Relaxed structures from a DFT study of these cases:
- a single Mo adatom on bare RuAl(110)
- a 2-atom Mo cluster on bare RuAl(110)
- a 3-atom Mo cluster on bare RuAl(110)
- a 4-atom Mo cluster on bare RuAl(110)
- a 5-atom Mo cluster on bare RuAl(110)
- a 6-atom Mo cluster on bare RuAl(110)

They can include metastable forms and reference structures, such as a clean host or a free molecule. Learned potentials proposed many of the starting structures, and made any amorphous part.

A slab (Al32Mo3Ru32, net moment 1.2 μB), relaxed in r2SCAN+rVV10 with the first 32 atoms held:
67
Lattice="11.9071 0 0 -5.9535 8.4196 0 0 0 24.8" pbc="T T F"
Al 1.488 0 2
Al 4.465 0 2
Al 7.442 0 2
Al 10.419 0 2
Ru 0 2.105 2
Ru 2.977 2.105 2
Ru 5.954 2.105 2
Ru 8.93 2.105 2
Al -1.488 4.21 2
Al 1.488 4.21 2
Al 4.465 4.21 2
Al 7.442 4.21 2
Ru -2.977 6.315 2
Ru 0 6.315 2
Ru 2.977 6.315 2
Ru 5.954 6.315 2
Ru 0 0 4.105
Ru 2.977 0 4.105
Ru 5.954 0 4.105
Ru 8.93 0 4.105
Al -1.488 2.105 4.105
Al 1.488 2.105 4.105
Al 4.465 2.105 4.105
Al 7.442 2.105 4.105
Ru -2.977 4.21 4.105
Ru 0 4.21 4.105
Ru 2.977 4.21 4.105
Ru 5.954 4.21 4.105
Al -4.465 6.315 4.105
Al -1.488 6.315 4.105
Al 1.488 6.315 4.105
Al 4.465 6.315 4.105
Al 1.444 0 6.13
Al 4.51 0 6.13
Al 7.462 0 6.173
Al 10.399 0 6.173
Ru 0 2.116 6.214
Ru 2.977 2.082 6.246
Ru 5.954 2.116 6.214
Ru 8.93 2.108 6.186
Al -1.492 4.209 6.189
Al 1.492 4.211 6.189
Al 4.462 4.211 6.189
Al 7.446 4.209 6.189
Ru -2.977 6.339 6.247
Ru 0 6.304 6.214
Ru 2.977 6.311 6.186
Ru 5.954 6.304 6.214
Ru 2.977 0.001 8.261
Ru 5.976 0 8.292
Ru 8.931 0 8.293
Ru 11.884 0 8.292
Al 7.443 2.086 8.305
Al 10.417 2.086 8.305
Al 1.47 2.172 8.323
Al 4.483 2.172 8.323
Ru 0 4.21 8.291
Ru 5.954 4.21 8.291
Ru 8.93 4.16 8.281
Ru 2.977 4.259 8.281
Al -1.47 6.248 8.323
Al 7.424 6.248 8.323
Al 1.49 6.334 8.305
Al 4.464 6.333 8.305
Mo -4.39 8.415 10.203
Mo -1.564 8.416 10.204
Mo -2.977 8.415 11.905

A slab (Al32Mo3Ru32), relaxed in RPBE with the first 32 atoms held:
67
Lattice="11.9071 0 0 -5.9535 8.4196 0 0 0 24.8" pbc="T T F"
Al 1.488 0 2
Al 4.465 0 2
Al 7.442 0 2
Al 10.419 0 2
Ru 0 2.105 2
Ru 2.977 2.105 2
Ru 5.954 2.105 2
Ru 8.93 2.105 2
Al -1.488 4.21 2
Al 1.488 4.21 2
Al 4.465 4.21 2
Al 7.442 4.21 2
Ru -2.977 6.315 2
Ru 0 6.315 2
Ru 2.977 6.315 2
Ru 5.954 6.315 2
Ru 0 0 4.105
Ru 2.977 0 4.105
Ru 5.954 0 4.105
Ru 8.93 0 4.105
Al -1.488 2.105 4.105
Al 1.488 2.105 4.105
Al 4.465 2.105 4.105
Al 7.442 2.105 4.105
Ru -2.977 4.21 4.105
Ru 0 4.21 4.105
Ru 2.977 4.21 4.105
Ru 5.954 4.21 4.105
Al -4.465 6.315 4.105
Al -1.488 6.315 4.105
Al 1.488 6.315 4.105
Al 4.465 6.315 4.105
Al 1.458 0 6.197
Al 4.495 0 6.197
Al 7.453 0 6.231
Al 10.407 0 6.231
Ru 8.93 2.106 6.232
Al -1.494 4.209 6.237
Al 1.494 4.21 6.237
Al 4.459 4.21 6.237
Al 7.448 4.209 6.237
Ru 2.977 6.313 6.232
Ru 0.002 2.115 6.262
Ru 2.977 2.085 6.285
Ru 5.952 2.115 6.262
Ru -2.977 6.336 6.286
Ru -0.002 6.305 6.262
Ru 5.956 6.305 6.262
Ru 2.977 0.001 8.409
Ru 5.972 0 8.396
Ru 8.93 0 8.381
Ru 11.889 0 8.396
Al 7.442 2.089 8.42
Al 10.418 2.089 8.42
Al 1.477 2.161 8.439
Al 4.476 2.16 8.439
Ru 0 4.21 8.378
Ru 5.953 4.209 8.378
Ru 8.93 4.164 8.374
Ru 2.977 4.255 8.373
Al -1.478 6.258 8.438
Al 1.489 6.331 8.42
Al 4.465 6.331 8.42
Al 7.431 6.258 8.438
Mo -4.387 8.412 10.393
Mo -1.566 8.411 10.394
Mo -2.977 8.415 12.117

A slab (Al32Mo4Ru32), relaxed in PBEsol with the first 32 atoms held:
68
Lattice="11.9071 0 0 -5.9535 8.4196 0 0 0 24.8" pbc="T T F"
Al 1.488 0 2
Al 4.465 0 2
Al 7.442 0 2
Al 10.419 0 2
Ru 0 2.105 2
Ru 2.977 2.105 2
Ru 5.954 2.105 2
Ru 8.93 2.105 2
Al -1.488 4.21 2
Al 1.488 4.21 2
Al 4.465 4.21 2
Al 7.442 4.21 2
Ru -2.977 6.315 2
Ru 0 6.315 2
Ru 2.977 6.315 2
Ru 5.954 6.315 2
Ru 0 0 4.105
Ru 2.977 0 4.105
Ru 5.954 0 4.105
Ru 8.93 0 4.105
Al -1.488 2.105 4.105
Al 1.488 2.105 4.105
Al 4.465 2.105 4.105
Al 7.442 2.105 4.105
Ru -2.977 4.21 4.105
Ru 0 4.21 4.105
Ru 2.977 4.21 4.105
Ru 5.954 4.21 4.105
Al -4.465 6.315 4.105
Al -1.488 6.315 4.105
Al 1.488 6.315 4.105
Al 4.465 6.315 4.105
Al 7.405 0.005 6.14
Al 10.456 0.004 6.14
Ru 0.034 2.11 6.183
Ru 2.977 2.112 6.183
Ru 5.921 2.111 6.183
Ru 8.93 2.082 6.236
Al -1.477 4.203 6.188
Al 1.503 4.223 6.186
Al 4.449 4.223 6.183
Al 7.432 4.204 6.188
Ru -2.977 6.295 6.208
Ru 0.001 6.307 6.224
Ru 5.954 6.306 6.221
Ru 2.977 6.356 6.245
Al -4.432 8.406 6.166
Al -1.521 8.407 6.167
Al -1.331 2.165 8.231
Al 7.284 2.168 8.235
Ru 8.931 0.033 8.294
Al 1.521 2.107 8.328
Al 4.434 2.104 8.325
Ru 8.93 4.142 8.336
Ru 2.979 4.191 8.271
Ru 0.033 4.253 8.286
Ru 5.916 4.254 8.278
Ru -5.889 8.416 8.277
Ru -2.979 8.411 8.279
Ru -0.063 8.417 8.277
Al -4.437 6.292 8.361
Al -1.518 6.295 8.358
Al 1.494 6.301 8.352
Al 4.462 6.304 8.354
Mo 7.434 0.28 10.173
Mo 10.431 0.282 10.172
Mo 8.934 2.521 10.263
Mo 8.928 0.93 11.91

A slab (Al32Mo4Ru32), relaxed in PBEsol with the first 32 atoms held:
68
Lattice="11.9071 0 0 -5.9535 8.4196 0 0 0 24.8" pbc="T T F"
Al 1.488 0 2
Al 4.465 0 2
Al 7.442 0 2
Al 10.419 0 2
Ru 0 2.105 2
Ru 2.977 2.105 2
Ru 5.954 2.105 2
Ru 8.93 2.105 2
Al -1.488 4.21 2
Al 1.488 4.21 2
Al 4.465 4.21 2
Al 7.442 4.21 2
Ru -2.977 6.315 2
Ru 0 6.315 2
Ru 2.977 6.315 2
Ru 5.954 6.315 2
Ru 0 0 4.105
Ru 2.977 0 4.105
Ru 5.954 0 4.105
Ru 8.93 0 4.105
Al -1.488 2.105 4.105
Al 1.488 2.105 4.105
Al 4.465 2.105 4.105
Al 7.442 2.105 4.105
Ru -2.977 4.21 4.105
Ru 0 4.21 4.105
Ru 2.977 4.21 4.105
Ru 5.954 4.21 4.105
Al -4.465 6.315 4.105
Al -1.488 6.315 4.105
Al 1.488 6.315 4.105
Al 4.465 6.315 4.105
Al 7.404 0.004 6.14
Al 10.456 0.003 6.14
Ru 0.033 2.109 6.184
Ru 2.977 2.112 6.184
Ru 5.922 2.111 6.183
Ru 8.93 2.081 6.238
Al -1.477 4.203 6.186
Al 1.502 4.222 6.185
Al 4.45 4.222 6.181
Al 7.432 4.203 6.185
Ru -2.977 6.295 6.208
Ru 0 6.306 6.223
Ru 5.954 6.306 6.221
Ru 2.977 6.355 6.245
Al -4.432 8.406 6.166
Al -1.52 8.407 6.168
Al -1.33 2.166 8.235
Al 7.282 2.164 8.239
Ru 8.931 0.031 8.292
Al 1.52 2.109 8.328
Al 4.436 2.101 8.325
Ru 8.929 4.142 8.333
Ru 2.982 4.191 8.265
Ru 0.031 4.253 8.282
Ru 5.917 4.252 8.274
Al 1.495 6.3 8.349
Ru -5.889 8.416 8.277
Ru -2.98 8.412 8.276
Ru -0.06 8.414 8.277
Al -4.438 6.293 8.359
Al -1.52 6.296 8.357
Al 4.463 6.303 8.352
Mo 7.443 0.291 10.179
Mo 10.423 0.286 10.168
Mo 8.934 2.543 10.258
Mo 8.922 0.926 11.903

A slab (Al32Mo4Ru32, net moment 1.1 μB), relaxed in PBEsol with the first 32 atoms held:
68
Lattice="11.9071 0 0 -5.9535 8.4196 0 0 0 24.8" pbc="T T F"
Al 1.488 0 2
Al 4.465 0 2
Al 7.442 0 2
Al 10.419 0 2
Ru 0 2.105 2
Ru 2.977 2.105 2
Ru 5.954 2.105 2
Ru 8.93 2.105 2
Al -1.488 4.21 2
Al 1.488 4.21 2
Al 4.465 4.21 2
Al 7.442 4.21 2
Ru -2.977 6.315 2
Ru 0 6.315 2
Ru 2.977 6.315 2
Ru 5.954 6.315 2
Ru 0 0 4.105
Ru 2.977 0 4.105
Ru 5.954 0 4.105
Ru 8.93 0 4.105
Al -1.488 2.105 4.105
Al 1.488 2.105 4.105
Al 4.465 2.105 4.105
Al 7.442 2.105 4.105
Ru -2.977 4.21 4.105
Ru 0 4.21 4.105
Ru 2.977 4.21 4.105
Ru 5.954 4.21 4.105
Al -4.465 6.315 4.105
Al -1.488 6.315 4.105
Al 1.488 6.315 4.105
Al 4.465 6.315 4.105
Al 1.466 0.007 6.184
Al 4.465 0.01 6.199
Al 7.465 0.008 6.183
Al 10.419 0.006 6.201
Ru 0.003 2.119 6.212
Ru 2.974 2.091 6.212
Ru 5.956 2.091 6.212
Ru 8.928 2.119 6.212
Al -1.488 4.2 6.199
Al 1.511 4.202 6.184
Al 4.465 4.204 6.201
Al 7.419 4.202 6.183
Ru -2.991 6.315 6.175
Ru 0.014 6.315 6.176
Ru 2.989 6.315 6.159
Ru 5.941 6.315 6.159
Al -1.488 6.315 8.139
Al 1.551 6.314 8.228
Al 7.379 6.315 8.228
Al 1.489 2.105 8.319
Al 4.465 2.146 8.298
Al 7.442 2.105 8.319
Al 10.419 2.063 8.298
Ru 2.971 4.213 8.283
Ru 5.959 4.214 8.282
Al 4.465 6.315 8.289
Ru -5.947 8.416 8.283
Ru 2.971 8.416 8.282
Ru -2.988 4.226 8.39
Ru 0.011 4.226 8.39
Ru -2.988 8.404 8.39
Ru 0.012 8.404 8.39
Mo -1.49 4.361 10.31
Mo -1.486 8.266 10.309
Mo -2.877 6.312 10.423
Mo -0.1 6.315 10.423

A slab (Al32Mo4Ru32), relaxed in PBEsol with the first 32 atoms held:
68
Lattice="11.9071 0 0 -5.9535 8.4196 0 0 0 24.8" pbc="T T F"
Al 1.488 0 2
Al 4.465 0 2
Al 7.442 0 2
Al 10.419 0 2
Ru 0 2.105 2
Ru 2.977 2.105 2
Ru 5.954 2.105 2
Ru 8.93 2.105 2
Al -1.488 4.21 2
Al 1.488 4.21 2
Al 4.465 4.21 2
Al 7.442 4.21 2
Ru -2.977 6.315 2
Ru 0 6.315 2
Ru 2.977 6.315 2
Ru 5.954 6.315 2
Ru 0 0 4.105
Ru 2.977 0 4.105
Ru 5.954 0 4.105
Ru 8.93 0 4.105
Al -1.488 2.105 4.105
Al 1.488 2.105 4.105
Al 4.465 2.105 4.105
Al 7.442 2.105 4.105
Ru -2.977 4.21 4.105
Ru 0 4.21 4.105
Ru 2.977 4.21 4.105
Ru 5.954 4.21 4.105
Al -4.465 6.315 4.105
Al -1.488 6.315 4.105
Al 1.488 6.315 4.105
Al 4.465 6.315 4.105
Al 1.466 0.011 6.212
Al 10.441 0.01 6.212
Ru 0 2.131 6.199
Ru 2.999 2.095 6.194
Ru 5.954 2.1 6.194
Ru 8.908 2.095 6.194
Al -1.538 4.21 6.15
Al 1.538 4.21 6.15
Al 4.492 4.21 6.17
Al 7.416 4.21 6.17
Ru -2.999 6.325 6.194
Ru 0 6.289 6.199
Ru 3 6.325 6.194
Ru 5.954 6.319 6.194
Al -1.466 8.41 6.212
Al 1.466 8.409 6.212
Ru 0 4.21 8.212
Ru 2.977 0 8.278
Ru 8.93 0 8.277
Al 1.576 2.126 8.264
Al 4.514 2.061 8.323
Al 7.393 2.061 8.323
Al 10.331 2.126 8.264
Ru 3.05 4.21 8.326
Ru 5.954 4.21 8.291
Ru 8.857 4.21 8.326
Al -1.577 6.293 8.264
Al 1.577 6.293 8.264
Al 4.514 6.359 8.323
Al 7.393 6.359 8.323
Ru 0 0.128 8.398
Ru 0 8.291 8.398
Mo -1.422 4.209 10.282
Mo 1.423 4.213 10.281
Mo 0 2.287 10.369
Mo 0.001 6.136 10.367

A slab (Al32Mo4Ru32), relaxed in PBEsol with the first 32 atoms held:
68
Lattice="11.9071 0 0 -5.9535 8.4196 0 0 0 24.8" pbc="T T F"
Al 1.488 0 2
Al 4.465 0 2
Al 7.442 0 2
Al 10.419 0 2
Ru 0 2.105 2
Ru 2.977 2.105 2
Ru 5.954 2.105 2
Ru 8.93 2.105 2
Al -1.488 4.21 2
Al 1.488 4.21 2
Al 4.465 4.21 2
Al 7.442 4.21 2
Ru -2.977 6.315 2
Ru 0 6.315 2
Ru 2.977 6.315 2
Ru 5.954 6.315 2
Ru 0 0 4.105
Ru 2.977 0 4.105
Ru 5.954 0 4.105
Ru 8.93 0 4.105
Al -1.488 2.105 4.105
Al 1.488 2.105 4.105
Al 4.465 2.105 4.105
Al 7.442 2.105 4.105
Ru -2.977 4.21 4.105
Ru 0 4.21 4.105
Ru 2.977 4.21 4.105
Ru 5.954 4.21 4.105
Al -4.465 6.315 4.105
Al -1.488 6.315 4.105
Al 1.488 6.315 4.105
Al 4.465 6.315 4.105
Al -1.45 4.206 6.139
Al 7.404 4.206 6.139
Al 7.432 0.006 6.188
Al 10.429 0.006 6.187
Ru 0.032 2.099 6.182
Ru 2.977 2.096 6.18
Ru 5.922 2.1 6.182
Ru 8.93 2.128 6.236
Al 1.522 4.222 6.168
Al 4.432 4.222 6.167
Ru -2.977 6.277 6.241
Ru 0 6.323 6.221
Ru 2.977 6.334 6.203
Ru 5.954 6.323 6.222
Al -4.451 8.408 6.185
Al -1.502 8.408 6.185
Al -1.333 2.042 8.234
Al 7.286 2.042 8.235
Ru 2.978 0.021 8.268
Ru 8.93 0.062 8.333
Al 1.519 2.104 8.321
Al 4.435 2.104 8.32
Ru 0.063 4.212 8.277
Ru 2.977 4.217 8.28
Ru 5.89 4.213 8.276
Ru 8.93 4.183 8.29
Al -4.46 6.332 8.346
Al -1.493 6.33 8.346
Ru -5.92 8.377 8.281
Ru -0.034 8.376 8.282
Al 1.518 6.334 8.352
Al 4.435 6.334 8.352
Mo -1.489 3.924 10.169
Mo 7.442 3.928 10.166
Mo 8.931 1.667 10.264
Mo 8.93 3.252 11.907

A slab (Al32Mo4Ru32, net moment 5.4 μB), relaxed in r2SCAN+rVV10 with the first 32 atoms held:
68
Lattice="11.9071 0 0 -5.9535 8.4196 0 0 0 24.8" pbc="T T F"
Al 1.488 0 2
Al 4.465 0 2
Al 7.442 0 2
Al 10.419 0 2
Ru 0 2.105 2
Ru 2.977 2.105 2
Ru 5.954 2.105 2
Ru 8.93 2.105 2
Al -1.488 4.21 2
Al 1.488 4.21 2
Al 4.465 4.21 2
Al 7.442 4.21 2
Ru -2.977 6.315 2
Ru 0 6.315 2
Ru 2.977 6.315 2
Ru 5.954 6.315 2
Ru 0 0 4.105
Ru 2.977 0 4.105
Ru 5.954 0 4.105
Ru 8.93 0 4.105
Al -1.488 2.105 4.105
Al 1.488 2.105 4.105
Al 4.465 2.105 4.105
Al 7.442 2.105 4.105
Ru -2.977 4.21 4.105
Ru 0 4.21 4.105
Ru 2.977 4.21 4.105
Ru 5.954 4.21 4.105
Al -4.465 6.315 4.105
Al -1.488 6.315 4.105
Al 1.488 6.315 4.105
Al 4.465 6.315 4.105
Al 1.464 0.008 6.186
Al 4.465 0.01 6.2
Al 7.467 0.008 6.186
Al 10.419 0.004 6.208
Ru 0.001 2.119 6.213
Ru 2.976 2.091 6.213
Ru 5.955 2.091 6.213
Ru 8.929 2.119 6.213
Al -1.488 4.2 6.2
Al 1.513 4.202 6.186
Al 4.465 4.206 6.208
Al 7.417 4.202 6.186
Ru -2.987 6.315 6.185
Ru 0.011 6.315 6.186
Ru 2.986 6.315 6.168
Ru 5.944 6.315 6.168
Al -1.488 6.315 8.147
Al 1.545 6.315 8.222
Al 7.386 6.315 8.222
Al 1.489 2.105 8.303
Al 4.465 2.147 8.281
Al 7.442 2.105 8.303
Al 10.419 2.062 8.282
Ru 2.971 4.215 8.306
Ru 5.96 4.216 8.306
Al 4.465 6.315 8.278
Ru -5.947 8.414 8.306
Ru 2.97 8.414 8.306
Ru 0.011 4.223 8.405
Ru 8.92 4.222 8.405
Ru -2.987 8.407 8.405
Ru 0.011 8.407 8.405
Mo -1.489 4.351 10.333
Mo -1.487 8.277 10.332
Mo -2.888 6.313 10.444
Mo -0.089 6.316 10.444

A slab (Al32Mo4Ru32, net moment 1.4 μB), relaxed in RPBE with the first 32 atoms held:
68
Lattice="11.9071 0 0 -5.9535 8.4196 0 0 0 24.8" pbc="T T F"
Al 1.488 0 2
Al 4.465 0 2
Al 7.442 0 2
Al 10.419 0 2
Ru 0 2.105 2
Ru 2.977 2.105 2
Ru 5.954 2.105 2
Ru 8.93 2.105 2
Al -1.488 4.21 2
Al 1.488 4.21 2
Al 4.465 4.21 2
Al 7.442 4.21 2
Ru -2.977 6.315 2
Ru 0 6.315 2
Ru 2.977 6.315 2
Ru 5.954 6.315 2
Ru 0 0 4.105
Ru 2.977 0 4.105
Ru 5.954 0 4.105
Ru 8.93 0 4.105
Al -1.488 2.105 4.105
Al 1.488 2.105 4.105
Al 4.465 2.105 4.105
Al 7.442 2.105 4.105
Ru -2.977 4.21 4.105
Ru 0 4.21 4.105
Ru 2.977 4.21 4.105
Ru 5.954 4.21 4.105
Al -4.465 6.315 4.105
Al -1.488 6.315 4.105
Al 1.488 6.315 4.105
Al 4.465 6.315 4.105
Al 1.467 0.006 6.24
Al 7.463 0.007 6.24
Al 1.509 4.204 6.24
Al 7.421 4.204 6.24
Ru -2.986 6.315 6.237
Ru 0.009 6.315 6.237
Ru 2.986 6.315 6.214
Ru 5.944 6.315 6.213
Al 4.465 0.007 6.261
Al 10.419 0.006 6.257
Ru 0.002 2.12 6.262
Ru 2.975 2.09 6.261
Ru 5.955 2.09 6.261
Ru 8.928 2.12 6.261
Al -1.488 4.203 6.261
Al 4.465 4.205 6.257
Al -1.488 6.315 8.267
Al 1.545 6.314 8.331
Al 7.385 6.315 8.331
Al 1.489 2.105 8.414
Al 4.465 2.141 8.391
Al 7.442 2.105 8.414
Al 10.419 2.069 8.391
Ru 2.973 4.213 8.397
Ru 5.958 4.213 8.397
Al 4.465 6.315 8.387
Ru -5.949 8.417 8.397
Ru 2.972 8.417 8.397
Ru -2.986 4.222 8.52
Ru 0.009 4.223 8.52
Ru -2.986 8.407 8.52
Ru 0.01 8.407 8.52
Mo -1.489 4.343 10.494
Mo -1.487 8.285 10.494
Mo -2.896 6.312 10.608
Mo -0.081 6.315 10.608

A slab (Al32Mo4Ru32, net moment 2.7 μB), relaxed in r2SCAN+rVV10 with the first 32 atoms held:
68
Lattice="11.9071 0 0 -5.9535 8.4196 0 0 0 24.8" pbc="T T F"
Al 1.488 0 2
Al 4.465 0 2
Al 7.442 0 2
Al 10.419 0 2
Ru 0 2.105 2
Ru 2.977 2.105 2
Ru 5.954 2.105 2
Ru 8.93 2.105 2
Al -1.488 4.21 2
Al 1.488 4.21 2
Al 4.465 4.21 2
Al 7.442 4.21 2
Ru -2.977 6.315 2
Ru 0 6.315 2
Ru 2.977 6.315 2
Ru 5.954 6.315 2
Ru 0 0 4.105
Ru 2.977 0 4.105
Ru 5.954 0 4.105
Ru 8.93 0 4.105
Al -1.488 2.105 4.105
Al 1.488 2.105 4.105
Al 4.465 2.105 4.105
Al 7.442 2.105 4.105
Ru -2.977 4.21 4.105
Ru 0 4.21 4.105
Ru 2.977 4.21 4.105
Ru 5.954 4.21 4.105
Al -4.465 6.315 4.105
Al -1.488 6.315 4.105
Al 1.488 6.315 4.105
Al 4.465 6.315 4.105
Al -1.454 4.207 6.14
Al 7.408 4.207 6.14
Al 7.429 0.003 6.19
Al 10.432 0.003 6.19
Ru 0.027 2.099 6.188
Ru 2.977 2.096 6.185
Ru 5.927 2.099 6.188
Ru 8.93 2.123 6.24
Al 1.522 4.22 6.172
Al 4.431 4.22 6.171
Ru -2.977 6.284 6.24
Ru -0.002 6.323 6.223
Ru 2.977 6.33 6.206
Ru 5.956 6.323 6.223
Al -4.453 8.411 6.193
Al -1.5 8.411 6.193
Al -1.345 2.046 8.225
Al 7.298 2.046 8.226
Ru 2.977 0.026 8.299
Ru 8.93 0.051 8.345
Al 1.514 2.108 8.303
Al 4.44 2.107 8.303
Ru 0.055 4.212 8.291
Ru 2.977 4.213 8.306
Ru 5.899 4.213 8.291
Ru 8.931 4.194 8.319
Al -4.461 6.336 8.325
Al -1.492 6.335 8.324
Al 1.516 6.328 8.334
Al 4.438 6.328 8.334
Ru -5.926 8.382 8.314
Ru -0.028 8.381 8.314
Mo -1.486 3.914 10.195
Mo 7.44 3.917 10.193
Mo 8.93 1.648 10.278
Mo 8.931 3.221 11.937

A slab (Al32Mo4Ru32), relaxed in RPBE with the first 32 atoms held:
68
Lattice="11.9071 0 0 -5.9535 8.4196 0 0 0 24.8" pbc="T T F"
Al 1.488 0 2
Al 4.465 0 2
Al 7.442 0 2
Al 10.419 0 2
Ru 0 2.105 2
Ru 2.977 2.105 2
Ru 5.954 2.105 2
Ru 8.93 2.105 2
Al -1.488 4.21 2
Al 1.488 4.21 2
Al 4.465 4.21 2
Al 7.442 4.21 2
Ru -2.977 6.315 2
Ru 0 6.315 2
Ru 2.977 6.315 2
Ru 5.954 6.315 2
Ru 0 0 4.105
Ru 2.977 0 4.105
Ru 5.954 0 4.105
Ru 8.93 0 4.105
Al -1.488 2.105 4.105
Al 1.488 2.105 4.105
Al 4.465 2.105 4.105
Al 7.442 2.105 4.105
Ru -2.977 4.21 4.105
Ru 0 4.21 4.105
Ru 2.977 4.21 4.105
Ru 5.954 4.21 4.105
Al -4.465 6.315 4.105
Al -1.488 6.315 4.105
Al 1.488 6.315 4.105
Al 4.465 6.315 4.105
Al 7.432 0.005 6.243
Al 10.429 0.005 6.243
Ru 0.028 2.1 6.236
Ru 2.977 2.099 6.232
Ru 5.926 2.1 6.235
Al -1.459 4.205 6.206
Al 1.515 4.221 6.224
Al 4.439 4.221 6.225
Al 7.413 4.205 6.206
Al -4.45 8.408 6.243
Al -1.503 8.408 6.243
Ru 8.93 2.12 6.285
Ru -2.977 6.279 6.287
Ru -0.001 6.322 6.272
Ru 2.977 6.33 6.257
Ru 5.954 6.322 6.272
Al -1.342 2.061 8.332
Al 7.296 2.061 8.332
Ru 2.976 0.013 8.388
Al 1.519 2.103 8.416
Al 4.434 2.103 8.417
Ru 0.063 4.215 8.407
Ru 2.977 4.221 8.396
Ru 5.89 4.215 8.408
Ru 8.93 4.178 8.442
Al -4.459 6.318 8.439
Al -1.495 6.319 8.44
Ru -5.92 8.38 8.398
Ru -0.033 8.38 8.398
Ru 8.931 0.079 8.458
Al 1.519 6.341 8.457
Al 4.436 6.341 8.456
Mo 8.93 1.706 10.441
Mo -1.48 3.93 10.372
Mo 7.435 3.928 10.374
Mo 8.93 3.302 12.169

A slab (Al32Mo5Ru32), relaxed in PBEsol with the first 32 atoms held:
69
Lattice="11.9071 0 0 -5.9535 8.4196 0 0 0 24.8" pbc="T T F"
Al 1.488 0 2
Al 4.465 0 2
Al 7.442 0 2
Al 10.419 0 2
Ru 0 2.105 2
Ru 2.977 2.105 2
Ru 5.954 2.105 2
Ru 8.93 2.105 2
Al -1.488 4.21 2
Al 1.488 4.21 2
Al 4.465 4.21 2
Al 7.442 4.21 2
Ru -2.977 6.315 2
Ru 0 6.315 2
Ru 2.977 6.315 2
Ru 5.954 6.315 2
Ru 0 0 4.105
Ru 2.977 0 4.105
Ru 5.954 0 4.105
Ru 8.93 0 4.105
Al -1.488 2.105 4.105
Al 1.488 2.105 4.105
Al 4.465 2.105 4.105
Al 7.442 2.105 4.105
Ru -2.977 4.21 4.105
Ru 0 4.21 4.105
Ru 2.977 4.21 4.105
Ru 5.954 4.21 4.105
Al -4.465 6.315 4.105
Al -1.488 6.315 4.105
Al 1.488 6.315 4.105
Al 4.465 6.315 4.105
Al -1.489 8.413 6.132
Al 1.458 0.001 6.179
Al 7.472 0.001 6.179
Al 10.419 0.022 6.16
Ru 0.003 2.115 6.231
Ru 2.962 2.075 6.234
Ru 5.969 2.075 6.235
Ru 8.927 2.115 6.23
Al -1.488 4.211 6.215
Al 1.494 4.2 6.205
Al 4.465 4.179 6.173
Al 7.436 4.199 6.205
Ru -3.006 6.324 6.185
Ru 0.03 6.324 6.185
Ru 3.006 6.311 6.166
Ru 5.924 6.311 6.166
Al -1.488 6.331 8.131
Al 1.643 6.246 8.202
Al 7.288 6.246 8.201
Ru 8.956 0.01 8.344
Ru 11.881 0.01 8.344
Al 4.465 2.057 8.328
Ru 3.033 4.161 8.278
Ru 5.897 4.161 8.278
Al 4.466 6.311 8.304
Ru -3.003 8.411 8.338
Ru 0.026 8.411 8.338
Al 1.464 2.146 8.374
Al 7.467 2.147 8.374
Al -1.488 2.16 8.352
Ru -2.991 4.295 8.373
Ru 0.014 4.295 8.373
Mo -4.47 8.017 10.233
Mo 1.493 8.02 10.232
Mo -3.068 6.218 10.293
Mo 0.089 6.22 10.293
Mo -1.488 7.99 10.447

A slab (Al32Mo5Ru32), relaxed in PBEsol with the first 32 atoms held:
69
Lattice="11.9071 0 0 -5.9535 8.4196 0 0 0 24.8" pbc="T T F"
Al 1.488 0 2
Al 4.465 0 2
Al 7.442 0 2
Al 10.419 0 2
Ru 0 2.105 2
Ru 2.977 2.105 2
Ru 5.954 2.105 2
Ru 8.93 2.105 2
Al -1.488 4.21 2
Al 1.488 4.21 2
Al 4.465 4.21 2
Al 7.442 4.21 2
Ru -2.977 6.315 2
Ru 0 6.315 2
Ru 2.977 6.315 2
Ru 5.954 6.315 2
Ru 0 0 4.105
Ru 2.977 0 4.105
Ru 5.954 0 4.105
Ru 8.93 0 4.105
Al -1.488 2.105 4.105
Al 1.488 2.105 4.105
Al 4.465 2.105 4.105
Al 7.442 2.105 4.105
Ru -2.977 4.21 4.105
Ru 0 4.21 4.105
Ru 2.977 4.21 4.105
Ru 5.954 4.21 4.105
Al -4.465 6.315 4.105
Al -1.488 6.315 4.105
Al 1.488 6.315 4.105
Al 4.465 6.315 4.105
Ru 8.93 2.105 6.14
Ru 0.039 2.105 6.159
Ru 2.977 2.105 6.201
Ru 5.915 2.105 6.159
Al -1.472 4.227 6.171
Al 1.509 4.216 6.198
Al 4.445 4.216 6.197
Al 7.426 4.227 6.172
Ru -2.977 6.303 6.229
Ru 0 6.315 6.241
Ru 2.977 6.326 6.229
Ru 5.954 6.315 6.241
Al -4.445 8.414 6.197
Al -1.508 8.413 6.198
Al 1.472 8.402 6.172
Al 4.482 8.403 6.172
Al -1.472 2.105 8.028
Al 7.425 2.105 8.028
Ru 2.975 0.044 8.293
Ru -0.004 4.218 8.348
Ru 2.979 4.166 8.293
Ru 5.956 4.217 8.347
Ru 0.005 8.411 8.348
Ru 5.952 8.412 8.348
Ru 8.93 0.004 8.365
Al 1.448 2.107 8.36
Al 4.506 2.103 8.36
Ru 8.931 4.206 8.365
Al -4.447 6.342 8.368
Al -1.508 6.344 8.368
Al 1.508 6.285 8.368
Al 4.447 6.287 8.368
Mo 7.453 0.787 10.204
Mo 10.408 0.784 10.204
Mo -1.498 3.422 10.204
Mo 7.454 3.427 10.203
Mo 8.93 2.105 11.619
